Relaxed surfaces of FeAlSi (I4mm)

Miller indices refer to the conventional cell with roughly a = 3.1 Å, c = 7.8 Å. A slab's termination, or an adsorbate's site, needn't be the most stable one. Unless it was free, the lattice is the bulk crystal's, which may come from another functional.

A (110) slab with CO2H added as an adsorbate (16 Al, 1 C, 16 Fe, 1 H, 2 O and 16 Si atoms, net moment 1.5 μB), relaxed in RPBE with the first 24 atoms held:
52
Lattice="-8.7655 0 0 -4.3827 -7.8628 0 0 0 20.7141" pbc="T T F"
Al -10.957 -6.48 5.766
Al -6.574 -6.48 5.766
Si -8.765 -5.073 5.768
Si -4.383 -5.073 5.768
Al -8.765 -2.549 5.766
Al -4.383 -2.549 5.766
Si -6.574 -1.142 5.768
Si -2.191 -1.142 5.768
Fe -10.957 -3.94 6.066
Fe -6.574 -3.94 6.066
Fe -8.765 -0.009 6.066
Fe -4.383 -0.009 6.066
Al -8.765 -6.484 8.017
Al -4.383 -6.484 8.017
Si -10.957 -5.067 8.017
Si -6.574 -5.067 8.017
Al -6.574 -2.553 8.017
Al -2.191 -2.553 8.017
Si -8.765 -1.136 8.017
Si -4.383 -1.136 8.017
Fe -8.765 -3.938 8.066
Fe -4.383 -3.938 8.066
Fe -6.574 -0.006 8.066
Fe -2.191 -0.006 8.066
Al -6.554 -6.499 10.143
Fe -4.375 -0.004 10.143
Al -10.948 -6.494 10.189
Si -8.753 -5.061 10.197
Si -4.37 -5.069 10.213
Fe -6.531 -3.934 10.194
Fe -2.217 -3.934 10.195
Al -8.755 -2.56 10.191
Al -4.379 -2.567 10.207
Si -6.559 -1.171 10.237
Si -2.187 -1.141 10.195
Fe -8.746 -0.01 10.161
Fe -6.565 -7.831 12.127
Fe -8.736 -3.93 12.158
Fe -6.549 -0.001 12.153
Si -6.609 -5.129 12.307
Fe -4.323 -3.906 12.319
Si -10.918 -5.067 12.429
Si -8.741 -1.139 12.426
Si -4.36 -1.091 12.356
Al -8.779 -6.467 12.476
Al -4.352 -6.485 12.456
Al -2.158 -2.525 12.462
Al -6.585 -2.512 12.755
C -4.847 -3.616 14.161
O -5.899 -2.931 14.499
O -4.16 -4.122 15.216
H -4.641 -3.849 16.03

A (110) slab with CO2H added as an adsorbate (16 Al, 1 C, 16 Fe, 1 H, 2 O and 16 Si atoms, net moment 1.5 μB), relaxed in RPBE with the first 24 atoms held:
52
Lattice="-8.7655 0 0 -4.3827 -7.8628 0 0 0 20.7141" pbc="T T F"
Al -10.957 -6.48 5.766
Al -6.574 -6.48 5.766
Si -8.765 -5.073 5.768
Si -4.383 -5.073 5.768
Al -8.765 -2.549 5.766
Al -4.383 -2.549 5.766
Si -6.574 -1.142 5.768
Si -2.191 -1.142 5.768
Fe -10.957 -3.94 6.066
Fe -6.574 -3.94 6.066
Fe -8.765 -0.009 6.066
Fe -4.383 -0.009 6.066
Al -8.765 -6.484 8.017
Al -4.383 -6.484 8.017
Si -10.957 -5.067 8.017
Si -6.574 -5.067 8.017
Al -6.574 -2.553 8.017
Al -2.191 -2.553 8.017
Si -8.765 -1.136 8.017
Si -4.383 -1.136 8.017
Fe -8.765 -3.938 8.066
Fe -4.383 -3.938 8.066
Fe -6.574 -0.006 8.066
Fe -2.191 -0.006 8.066
Al -10.978 -6.47 10.206
Al -6.573 -6.478 10.192
Si -8.787 -5.071 10.191
Si -4.376 -5.047 10.21
Fe -6.538 -3.937 10.195
Fe -2.227 -3.94 10.184
Al -8.766 -2.56 10.198
Al -4.387 -2.55 10.209
Si -6.574 -1.119 10.199
Si -2.202 -1.128 10.169
Fe -4.393 0 10.155
Fe -0.007 -0.008 10.15
Fe -2.197 -0.032 12.132
Fe -10.974 -7.835 12.159
Fe -8.795 -3.96 12.154
Fe -4.446 -3.931 12.324
Al -8.716 -6.509 12.45
Al -4.417 -6.503 12.376
Si -6.619 -5.061 12.432
Al -6.619 -2.527 12.429
Al -2.184 -2.549 12.355
Si -4.405 -1.135 12.431
Si -8.782 -1.145 12.459
Si -10.851 -5.197 12.635
C -3.795 -4.213 14.107
O -11.44 -4.859 14.357
H -5.211 -3.383 15.021
O -4.38 -3.834 15.263

A (110) slab with CO2H added as an adsorbate (16 Al, 1 C, 16 Fe, 1 H, 2 O and 16 Si atoms, net moment 1.6 μB), relaxed in RPBE with the first 24 atoms held:
52
Lattice="-8.7655 0 0 -4.3827 -7.8628 0 0 0 20.7141" pbc="T T F"
Al -10.957 -6.48 5.766
Al -6.574 -6.48 5.766
Si -8.765 -5.073 5.768
Si -4.383 -5.073 5.768
Al -8.765 -2.549 5.766
Al -4.383 -2.549 5.766
Si -6.574 -1.142 5.768
Si -2.191 -1.142 5.768
Fe -10.957 -3.94 6.066
Fe -6.574 -3.94 6.066
Fe -8.765 -0.009 6.066
Fe -4.383 -0.009 6.066
Al -8.765 -6.484 8.017
Al -4.383 -6.484 8.017
Si -10.957 -5.067 8.017
Si -6.574 -5.067 8.017
Al -6.574 -2.553 8.017
Al -2.191 -2.553 8.017
Si -8.765 -1.136 8.017
Si -4.383 -1.136 8.017
Fe -8.765 -3.938 8.066
Fe -4.383 -3.938 8.066
Fe -6.574 -0.006 8.066
Fe -2.191 -0.006 8.066
Fe -10.957 -3.935 10.131
Fe -6.574 -3.944 10.143
Al -10.957 -6.49 10.188
Al -6.574 -6.514 10.22
Si -8.76 -5.067 10.196
Si -4.387 -5.067 10.196
Al -8.777 -2.561 10.161
Al -4.371 -2.561 10.161
Si -6.574 -1.138 10.175
Fe -4.363 -0.014 10.165
Fe -0.019 -0.014 10.165
Si -2.191 -1.171 10.34
Fe -8.77 -3.91 12.137
Fe -4.377 -3.911 12.138
Fe -6.573 -0.03 12.136
Fe -6.573 -7.817 12.375
Al -8.823 -6.465 12.431
Al -4.324 -6.465 12.431
Si -6.573 -5.06 12.419
Si -10.956 -4.973 12.39
Al -6.573 -2.559 12.449
Si -8.737 -1.177 12.351
Si -4.41 -1.177 12.352
Al -2.19 -2.509 12.945
O -6.571 -7.75 14.511
O -2.188 -2.148 14.807
C -2.186 -0.928 15.221
H -2.184 -0.796 16.319

A (110) slab with CO2H added as an adsorbate (16 Al, 1 C, 16 Fe, 1 H, 2 O and 16 Si atoms, net moment 0.1 μB), relaxed in RPBE with the first 24 atoms held:
52
Lattice="-8.7655 0 0 -4.3827 -7.8628 0 0 0 20.7141" pbc="T T F"
Al -10.957 -6.48 5.766
Al -6.574 -6.48 5.766
Si -8.765 -5.073 5.768
Si -4.383 -5.073 5.768
Al -8.765 -2.549 5.766
Al -4.383 -2.549 5.766
Si -6.574 -1.142 5.768
Si -2.191 -1.142 5.768
Fe -10.957 -3.94 6.066
Fe -6.574 -3.94 6.066
Fe -8.765 -0.009 6.066
Fe -4.383 -0.009 6.066
Al -8.765 -6.484 8.017
Al -4.383 -6.484 8.017
Si -10.957 -5.067 8.017
Si -6.574 -5.067 8.017
Al -6.574 -2.553 8.017
Al -2.191 -2.553 8.017
Si -8.765 -1.136 8.017
Si -4.383 -1.136 8.017
Fe -8.765 -3.938 8.066
Fe -4.383 -3.938 8.066
Fe -6.574 -0.006 8.066
Fe -2.191 -0.006 8.066
Fe -6.572 -3.951 10.139
Fe -2.194 -3.91 10.085
Fe -8.761 -0.007 10.122
Fe -4.384 -0.005 10.13
Al -6.571 -6.487 10.184
Si -8.793 -5.07 10.185
Si -4.361 -5.108 10.246
Al -8.764 -2.56 10.195
Al -4.382 -2.57 10.19
Si -6.575 -1.127 10.192
Si -2.187 -1.14 10.183
Al -10.966 -6.457 10.266
Fe -8.775 -3.968 12.141
Fe -2.192 -0.009 12.13
Fe -4.367 -3.933 12.156
Fe -6.566 -0.045 12.156
Al -8.776 -6.494 12.408
Si -6.567 -5.09 12.411
Al -6.586 -2.564 12.433
Al -2.176 -2.58 12.39
Si -4.372 -1.162 12.432
Si -8.77 -1.113 12.396
Al -4.395 -6.468 12.823
Si -10.937 -5.085 12.827
O -10.989 -5.267 14.744
O -4.213 -6.378 14.766
C -11.981 -5.834 15.329
H -11.948 -5.842 16.432

A (110) slab (16 Al, 16 Fe and 16 Si atoms), relaxed in RPBE with the first 24 atoms held:
48
Lattice="-8.7655 0 0 -4.3827 -7.8628 0 0 0 20.7141" pbc="T T F"
Al -10.957 -6.48 5.766
Al -6.574 -6.48 5.766
Si -8.765 -5.073 5.768
Si -4.383 -5.073 5.768
Al -8.765 -2.549 5.766
Al -4.383 -2.549 5.766
Si -6.574 -1.142 5.768
Si -2.191 -1.142 5.768
Fe -10.957 -3.94 6.066
Fe -6.574 -3.94 6.066
Fe -8.765 -0.009 6.066
Fe -4.383 -0.009 6.066
Al -8.765 -6.484 8.017
Al -4.383 -6.484 8.017
Si -10.957 -5.067 8.017
Si -6.574 -5.067 8.017
Al -6.574 -2.553 8.017
Al -2.191 -2.553 8.017
Si -8.765 -1.136 8.017
Si -4.383 -1.136 8.017
Fe -8.765 -3.938 8.066
Fe -4.383 -3.938 8.066
Fe -6.574 -0.006 8.066
Fe -2.191 -0.006 8.066
Fe -8.766 -0.008 10.15
Fe -4.382 -0.008 10.15
Al -10.957 -6.485 10.196
Al -6.574 -6.487 10.197
Si -8.764 -5.067 10.197
Si -4.384 -5.067 10.198
Fe -10.957 -3.94 10.152
Fe -6.574 -3.939 10.151
Al -8.765 -2.554 10.197
Al -4.383 -2.554 10.197
Si -6.574 -1.135 10.196
Si -2.191 -1.138 10.198
Fe -8.764 -3.94 12.153
Fe -4.383 -3.94 12.153
Fe -6.573 -0.009 12.151
Fe -2.191 -0.011 12.151
Al -8.764 -6.483 12.448
Al -4.382 -6.483 12.448
Si -10.956 -5.076 12.444
Si -6.573 -5.073 12.442
Al -6.573 -2.55 12.449
Si -8.764 -1.144 12.442
Si -4.382 -1.144 12.443
Al -2.19 -2.552 12.451

A (110) slab with H added as an adsorbate (16 Al, 16 Fe, 1 H and 16 Si atoms, net moment 1.5 μB), relaxed in RPBE with the first 24 atoms held:
49
Lattice="-8.7655 0 0 -4.3827 -7.8628 0 0 0 20.7141" pbc="T T F"
Al -10.957 -6.48 5.766
Al -6.574 -6.48 5.766
Si -8.765 -5.073 5.768
Si -4.383 -5.073 5.768
Al -8.765 -2.549 5.766
Al -4.383 -2.549 5.766
Si -6.574 -1.142 5.768
Si -2.191 -1.142 5.768
Fe -10.957 -3.94 6.066
Fe -6.574 -3.94 6.066
Fe -8.765 -0.009 6.066
Fe -4.383 -0.009 6.066
Al -8.765 -6.484 8.017
Al -4.383 -6.484 8.017
Si -10.957 -5.067 8.017
Si -6.574 -5.067 8.017
Al -6.574 -2.553 8.017
Al -2.191 -2.553 8.017
Si -8.765 -1.136 8.017
Si -4.383 -1.136 8.017
Fe -8.765 -3.938 8.066
Fe -4.383 -3.938 8.066
Fe -6.574 -0.006 8.066
Fe -2.191 -0.006 8.066
Al -10.949 -6.486 10.201
Al -6.571 -6.482 10.194
Si -8.757 -5.067 10.194
Si -4.376 -5.068 10.203
Fe -10.94 -3.933 10.169
Fe -6.567 -3.931 10.153
Al -4.371 -2.567 10.152
Al -8.757 -2.548 10.212
Si -6.567 -1.132 10.199
Si -2.186 -1.139 10.205
Fe -4.354 -0.011 10.188
Fe -0.021 -0.002 10.195
Fe -4.375 -3.898 12.145
Fe -6.561 -7.82 12.217
Fe -8.744 -3.966 12.158
Fe -6.533 -0.005 12.165
Si -10.931 -5.073 12.449
Si -6.541 -5.039 12.405
Si -4.414 -1.223 12.355
Al -8.729 -6.498 12.464
Al -4.355 -6.453 12.477
Al -6.61 -2.544 12.471
Al -2.157 -2.55 12.465
Si -8.752 -1.104 12.469
H -7.286 -7.546 13.591

A (110) slab with H added as an adsorbate (16 Al, 16 Fe, 1 H and 16 Si atoms, net moment 0.4 μB), relaxed in RPBE with the first 24 atoms held:
49
Lattice="-8.7655 0 0 -4.3827 -7.8628 0 0 0 20.7141" pbc="T T F"
Al -10.957 -6.48 5.766
Al -6.574 -6.48 5.766
Si -8.765 -5.073 5.768
Si -4.383 -5.073 5.768
Al -8.765 -2.549 5.766
Al -4.383 -2.549 5.766
Si -6.574 -1.142 5.768
Si -2.191 -1.142 5.768
Fe -10.957 -3.94 6.066
Fe -6.574 -3.94 6.066
Fe -8.765 -0.009 6.066
Fe -4.383 -0.009 6.066
Al -8.765 -6.484 8.017
Al -4.383 -6.484 8.017
Si -10.957 -5.067 8.017
Si -6.574 -5.067 8.017
Al -6.574 -2.553 8.017
Al -2.191 -2.553 8.017
Si -8.765 -1.136 8.017
Si -4.383 -1.136 8.017
Fe -8.765 -3.938 8.066
Fe -4.383 -3.938 8.066
Fe -6.574 -0.006 8.066
Fe -2.191 -0.006 8.066
Fe -4.383 -7.816 10.062
Fe -10.955 -3.941 10.136
Fe -6.576 -3.941 10.136
Fe -4.383 -0.017 10.139
Al -10.954 -6.49 10.204
Al -6.577 -6.49 10.204
Si -8.765 -5.061 10.192
Si -4.383 -5.085 10.186
Al -4.383 -2.555 10.198
Si -6.605 -1.131 10.191
Si -2.161 -1.131 10.191
Al -8.765 -2.518 10.291
Fe -8.765 -4.003 12.173
Fe -4.383 -3.961 12.152
Fe -6.572 -0.034 12.154
Fe -2.193 -0.034 12.154
Al -4.383 -6.573 12.39
Al -8.765 -6.516 12.435
Si -10.967 -5.103 12.447
Si -6.564 -5.103 12.447
Al -6.614 -2.557 12.41
Al -2.151 -2.557 12.41
Si -4.383 -1.173 12.452
Si -8.765 -1.196 13.075
H -8.765 -1.35 14.582

A (110) slab with Cl added as an adsorbate (16 Al, 1 Cl, 16 Fe and 16 Si atoms, net moment 0.5 μB), relaxed in RPBE with the first 24 atoms held:
49
Lattice="-8.7655 0 0 -4.3827 -7.8628 0 0 0 20.7141" pbc="T T F"
Al -10.957 -6.48 5.766
Al -6.574 -6.48 5.766
Si -8.765 -5.073 5.768
Si -4.383 -5.073 5.768
Al -8.765 -2.549 5.766
Al -4.383 -2.549 5.766
Si -6.574 -1.142 5.768
Si -2.191 -1.142 5.768
Fe -10.957 -3.94 6.066
Fe -6.574 -3.94 6.066
Fe -8.765 -0.009 6.066
Fe -4.383 -0.009 6.066
Al -8.765 -6.484 8.017
Al -4.383 -6.484 8.017
Si -10.957 -5.067 8.017
Si -6.574 -5.067 8.017
Al -6.574 -2.553 8.017
Al -2.191 -2.553 8.017
Si -8.765 -1.136 8.017
Si -4.383 -1.136 8.017
Fe -8.765 -3.938 8.066
Fe -4.383 -3.938 8.066
Fe -6.574 -0.006 8.066
Fe -2.191 -0.006 8.066
Fe -6.561 -3.947 10.147
Fe -2.204 -3.947 10.147
Fe -8.765 -0.01 10.109
Fe -4.383 -0.008 10.138
Al -10.963 -6.49 10.177
Al -6.568 -6.49 10.177
Si -8.765 -5.068 10.188
Al -8.765 -2.556 10.198
Al -4.383 -2.572 10.186
Si -6.576 -1.129 10.204
Si -2.19 -1.129 10.204
Si -4.383 -5.119 10.288
Fe -8.765 -3.958 12.147
Fe -10.951 -7.837 12.166
Fe -6.58 -7.836 12.166
Fe -4.383 -3.884 12.23
Al -8.765 -6.475 12.445
Si -10.977 -5.101 12.388
Si -6.554 -5.101 12.388
Al -6.626 -2.541 12.443
Al -2.14 -2.541 12.443
Si -4.383 -1.153 12.41
Si -8.765 -1.011 12.367
Al -4.383 -6.402 13.171
Cl -4.382 -6.373 15.341

A (110) slab with C added as an adsorbate (16 Al, 1 C, 16 Fe and 16 Si atoms, net moment 2.5 μB), relaxed in RPBE with the first 24 atoms held:
49
Lattice="-8.7655 0 0 -4.3827 -7.8628 0 0 0 20.7141" pbc="T T F"
Al -10.957 -6.48 5.766
Al -6.574 -6.48 5.766
Si -8.765 -5.073 5.768
Si -4.383 -5.073 5.768
Al -8.765 -2.549 5.766
Al -4.383 -2.549 5.766
Si -6.574 -1.142 5.768
Si -2.191 -1.142 5.768
Fe -10.957 -3.94 6.066
Fe -6.574 -3.94 6.066
Fe -8.765 -0.009 6.066
Fe -4.383 -0.009 6.066
Al -8.765 -6.484 8.017
Al -4.383 -6.484 8.017
Si -10.957 -5.067 8.017
Si -6.574 -5.067 8.017
Al -6.574 -2.553 8.017
Al -2.191 -2.553 8.017
Si -8.765 -1.136 8.017
Si -4.383 -1.136 8.017
Fe -8.765 -3.938 8.066
Fe -4.383 -3.938 8.066
Fe -6.574 -0.006 8.066
Fe -2.191 -0.006 8.066
Fe -8.757 -7.862 10.159
Fe -4.391 -7.862 10.159
Al -10.957 -6.477 10.164
Si -8.735 -5.08 10.226
Si -4.414 -5.08 10.226
Fe -10.957 -3.945 10.153
Fe -6.574 -3.915 10.152
Al -8.752 -2.563 10.153
Al -4.396 -2.563 10.153
Si -2.191 -1.177 10.193
Si -6.574 -1.118 10.197
Al -6.574 -6.499 10.292
Fe -8.753 -3.863 12.145
Fe -4.395 -3.863 12.145
Fe -10.957 -7.799 12.159
Fe -2.191 -0.166 12.285
Si -10.957 -5.127 12.419
Si -8.774 -1.202 12.356
Si -4.375 -1.202 12.356
Al -8.695 -6.461 12.51
Al -4.453 -6.461 12.51
Al -2.191 -2.635 12.496
Si -6.574 -4.662 12.581
Al -6.574 -2.332 12.572
C -6.574 -6.405 13.03

A (110) slab with C added as an adsorbate (16 Al, 1 C, 16 Fe and 16 Si atoms, net moment 2.4 μB), relaxed in RPBE with the first 24 atoms held:
49
Lattice="-8.7655 0 0 -4.3827 -7.8628 0 0 0 20.7141" pbc="T T F"
Al -10.957 -6.48 5.766
Al -6.574 -6.48 5.766
Si -8.765 -5.073 5.768
Si -4.383 -5.073 5.768
Al -8.765 -2.549 5.766
Al -4.383 -2.549 5.766
Si -6.574 -1.142 5.768
Si -2.191 -1.142 5.768
Fe -10.957 -3.94 6.066
Fe -6.574 -3.94 6.066
Fe -8.765 -0.009 6.066
Fe -4.383 -0.009 6.066
Al -8.765 -6.484 8.017
Al -4.383 -6.484 8.017
Si -10.957 -5.067 8.017
Si -6.574 -5.067 8.017
Al -6.574 -2.553 8.017
Al -2.191 -2.553 8.017
Si -8.765 -1.136 8.017
Si -4.383 -1.136 8.017
Fe -8.765 -3.938 8.066
Fe -4.383 -3.938 8.066
Fe -6.574 -0.006 8.066
Fe -2.191 -0.006 8.066
Fe -8.779 -7.859 10.187
Al -10.962 -6.494 10.204
Al -6.595 -6.477 10.151
Si -4.391 -5.093 10.204
Si -8.778 -5.046 10.208
Fe -6.566 -3.94 10.172
Fe -2.207 -3.934 10.192
Al -4.383 -2.569 10.198
Al -8.805 -2.548 10.18
Si -6.591 -1.16 10.203
Si -2.223 -1.109 10.198
Fe -0.022 -0.013 10.229
Fe -6.759 -7.764 12.233
Fe -4.35 -4 12.166
Fe -8.741 -3.87 12.175
Fe -6.535 -0.028 12.168
Si -6.6 -5.113 12.382
Si -4.424 -1.084 12.401
Al -4.359 -6.566 12.488
Al -8.858 -6.408 12.498
Si -10.976 -5.041 12.461
Al -6.363 -2.664 12.54
Al -2.164 -2.499 12.478
Si -8.395 -1.399 12.505
C -1.112 -0.568 13.199

A (110) slab with N added as an adsorbate (16 Al, 16 Fe, 1 N and 16 Si atoms, net moment 3.4 μB), relaxed in RPBE with the first 24 atoms held:
49
Lattice="-8.7655 0 0 -4.3827 -7.8628 0 0 0 20.7141" pbc="T T F"
Al -10.957 -6.48 5.766
Al -6.574 -6.48 5.766
Si -8.765 -5.073 5.768
Si -4.383 -5.073 5.768
Al -8.765 -2.549 5.766
Al -4.383 -2.549 5.766
Si -6.574 -1.142 5.768
Si -2.191 -1.142 5.768
Fe -10.957 -3.94 6.066
Fe -6.574 -3.94 6.066
Fe -8.765 -0.009 6.066
Fe -4.383 -0.009 6.066
Al -8.765 -6.484 8.017
Al -4.383 -6.484 8.017
Si -10.957 -5.067 8.017
Si -6.574 -5.067 8.017
Al -6.574 -2.553 8.017
Al -2.191 -2.553 8.017
Si -8.765 -1.136 8.017
Si -4.383 -1.136 8.017
Fe -8.765 -3.938 8.066
Fe -4.383 -3.938 8.066
Fe -6.574 -0.006 8.066
Fe -2.191 -0.006 8.066
Fe -8.747 -7.855 10.162
Fe -4.399 -7.856 10.163
Al -10.956 -6.469 10.178
Al -6.571 -6.512 10.209
Si -8.729 -5.087 10.229
Si -4.415 -5.085 10.23
Fe -10.955 -3.936 10.168
Fe -6.571 -3.935 10.174
Al -8.741 -2.565 10.165
Al -4.404 -2.564 10.165
Si -2.19 -1.189 10.189
Si -6.573 -1.099 10.209
Fe -10.955 -7.786 12.192
Fe -8.733 -3.891 12.157
Fe -4.407 -3.886 12.157
Fe -2.189 -0.14 12.262
Si -10.954 -5.123 12.43
Si -8.757 -1.178 12.368
Si -4.383 -1.178 12.369
Al -8.668 -6.437 12.532
Al -4.474 -6.435 12.532
Al -2.187 -2.627 12.484
Al -6.57 -2.371 12.531
Si -6.57 -4.722 12.572
N -6.559 -6.369 13.13

A (110) slab with N added as an adsorbate (16 Al, 16 Fe, 1 N and 16 Si atoms, net moment 0.8 μB), relaxed in RPBE with the first 24 atoms held:
49
Lattice="-8.7655 0 0 -4.3827 -7.8628 0 0 0 20.7141" pbc="T T F"
Al -10.957 -6.48 5.766
Al -6.574 -6.48 5.766
Si -8.765 -5.073 5.768
Si -4.383 -5.073 5.768
Al -8.765 -2.549 5.766
Al -4.383 -2.549 5.766
Si -6.574 -1.142 5.768
Si -2.191 -1.142 5.768
Fe -10.957 -3.94 6.066
Fe -6.574 -3.94 6.066
Fe -8.765 -0.009 6.066
Fe -4.383 -0.009 6.066
Al -8.765 -6.484 8.017
Al -4.383 -6.484 8.017
Si -10.957 -5.067 8.017
Si -6.574 -5.067 8.017
Al -6.574 -2.553 8.017
Al -2.191 -2.553 8.017
Si -8.765 -1.136 8.017
Si -4.383 -1.136 8.017
Fe -8.765 -3.938 8.066
Fe -4.383 -3.938 8.066
Fe -6.574 -0.006 8.066
Fe -2.191 -0.006 8.066
Fe -6.578 -3.946 10.134
Fe -8.748 -0.004 10.147
Al -10.942 -6.493 10.184
Al -6.57 -6.49 10.182
Si -8.756 -5.057 10.185
Si -4.373 -5.07 10.185
Fe -10.94 -3.927 10.174
Al -8.766 -2.553 10.191
Al -4.354 -2.552 10.225
Si -6.556 -1.152 10.193
Si -2.173 -1.137 10.222
Fe -4.364 -0.011 10.159
Fe -4.391 -3.983 12.146
Fe -6.511 -0.016 12.149
Fe -6.427 -7.828 12.231
Fe -8.765 -3.942 12.157
Al -8.77 -6.473 12.388
Si -10.947 -5.085 12.423
Si -6.541 -5.131 12.419
Si -8.667 -1.135 12.405
Al -4.314 -6.482 12.454
Al -6.606 -2.636 12.456
Si -4.544 -1.254 12.526
Al -2.116 -2.608 12.667
N -3.028 -1.126 13.383

A (110) slab (10 Al, 10 Fe and 10 Si atoms), relaxed in r2SCAN:
30
Lattice="4.3139 0 0 0 7.7855 0 0 0 22.7678" pbc="T T F"
Al 2.157 1.353 7.033
Si 0 2.749 7.012
Al 0 5.246 7.033
Si 2.157 6.642 7.012
Fe 0 0.022 7.18
Fe 2.157 3.915 7.18
Al 0 1.357 9.222
Si 2.157 2.78 9.239
Al 2.157 5.25 9.222
Si 0 6.672 9.239
Fe 0 3.884 9.261
Fe 2.157 7.777 9.261
Al 2.157 1.341 11.384
Si 0 2.781 11.384
Fe 2.157 3.889 11.384
Al 0 5.233 11.384
Si 2.157 6.674 11.384
Fe 0 7.782 11.384
Al 0 1.357 13.546
Si 2.157 2.78 13.529
Fe 0 3.884 13.507
Al 2.157 5.25 13.546
Si 0 6.672 13.529
Fe 2.157 7.777 13.507
Fe 0 0.022 15.588
Fe 2.157 3.915 15.588
Al 2.157 1.353 15.734
Al 0 5.246 15.734
Si 0 2.749 15.756
Si 2.157 6.642 15.756
